Relaxed structures: MoPt8

Films of MoPt8 were cut with (100) or (110) faces. Each has the bulk's composition, and bare surfaces. Indices refer to the conventional cell of the ordered crystal (I4/mmm). On the cubic axes of the simpler crystal in which Mo and Pt aren't told apart, (100) is of the type {110} and (110) is of the type {100}. The in-plane lattice was held at the bulk's, and all atoms relaxed.

MoPt8 (I4/mmm), relaxed in PBEsol (GPAW):
{"group": "I4/mmm", "cell": {"a": 8.331, "c": 3.89}, "sites": [["Mo", "2a", 0, 0, 0], ["Pt", "8h", 0.1617, 0.1617, 0.5], ["Pt", "8i", 0, 0.3292, 0]]}

The (100) surface of MoPt8 (I4/mmm), 8.3 Å film, relaxed in r2SCAN (VASP):
18
Lattice="3.9119 0 0 0 8.389 0 0 0 20.0091" pbc="T T F"
Pt 0 2.862 6.563
Pt 0 5.527 6.563
Pt 0 0 6.732
Mo 1.956 4.195 7.767
Pt 1.956 1.443 7.915
Pt 1.956 6.946 7.915
Pt 0 2.818 9.246
Pt 0 5.571 9.246
Pt 0 0 9.476
Pt 1.956 4.195 10.533
Pt 1.956 1.376 10.763
Pt 1.956 7.013 10.763
Pt 0 2.752 12.094
Pt 0 5.637 12.094
Mo 0 0 12.242
Pt 1.956 4.195 13.278
Pt 1.956 1.333 13.446
Pt 1.956 7.056 13.446

The (100) surface of MoPt8 (I4/mmm), 8.3 Å film, relaxed in PBEsol (GPAW):
18
Lattice="3.89 0 0 0 8.3312 0 0 0 20.0091" pbc="T T F"
Pt 0 2.833 6.593
Pt 0 5.498 6.593
Pt 0 0 6.734
Mo 1.945 4.166 7.801
Pt 1.945 1.427 7.927
Pt 1.945 6.904 7.927
Pt 0 2.801 9.261
Pt 0 5.53 9.261
Pt 0 0 9.457
Pt 1.945 4.166 10.552
Pt 1.945 1.365 10.748
Pt 1.945 6.967 10.748
Pt 0 2.739 12.082
Pt 0 5.592 12.082
Mo 0 0 12.208
Pt 1.945 4.166 13.275
Pt 1.945 1.332 13.416
Pt 1.945 6.999 13.416

The (110) surface of MoPt8 (I4/mmm), 11.8 Å film, relaxed in r2SCAN (VASP):
18
Lattice="3.9119 0 0 -1.9559 5.9319 0 0 0 22.7663" pbc="T T F"
Pt 0 0 6.496
Pt 1.956 1.978 6.567
Pt 0 3.954 6.567
Mo 1.956 0 8.317
Pt 0 1.912 8.445
Pt 1.956 4.02 8.445
Pt 0 0 10.338
Pt 1.956 1.944 10.379
Pt 0 3.988 10.379
Pt 1.956 0 12.429
Pt 0 1.944 12.388
Pt 1.956 3.988 12.388
Pt 1.956 1.912 14.321
Pt 0 4.02 14.321
Mo 0 0 14.449
Pt 0 1.978 16.199
Pt 1.956 3.954 16.199
Pt 1.956 0 16.27

The (110) surface of MoPt8 (I4/mmm), 11.8 Å film, relaxed in PBEsol (GPAW):
18
Lattice="3.89 0 0 -1.945 5.8911 0 0 0 22.7663" pbc="T T F"
Pt 0 0 6.534
Pt 1.945 1.965 6.591
Pt 0 3.926 6.591
Mo 1.945 0 8.352
Pt 0 1.905 8.461
Pt 1.945 3.986 8.461
Pt 0 0 10.348
Pt 1.945 1.933 10.385
Pt 0 3.958 10.385
Pt 1.945 0 12.418
Pt 0 1.933 12.381
Pt 1.945 3.958 12.381
Pt 1.945 1.905 14.306
Pt 0 3.986 14.306
Mo 0 0 14.414
Pt 1.945 0 16.232
Pt 0 1.965 16.176
Pt 1.945 3.926 16.176
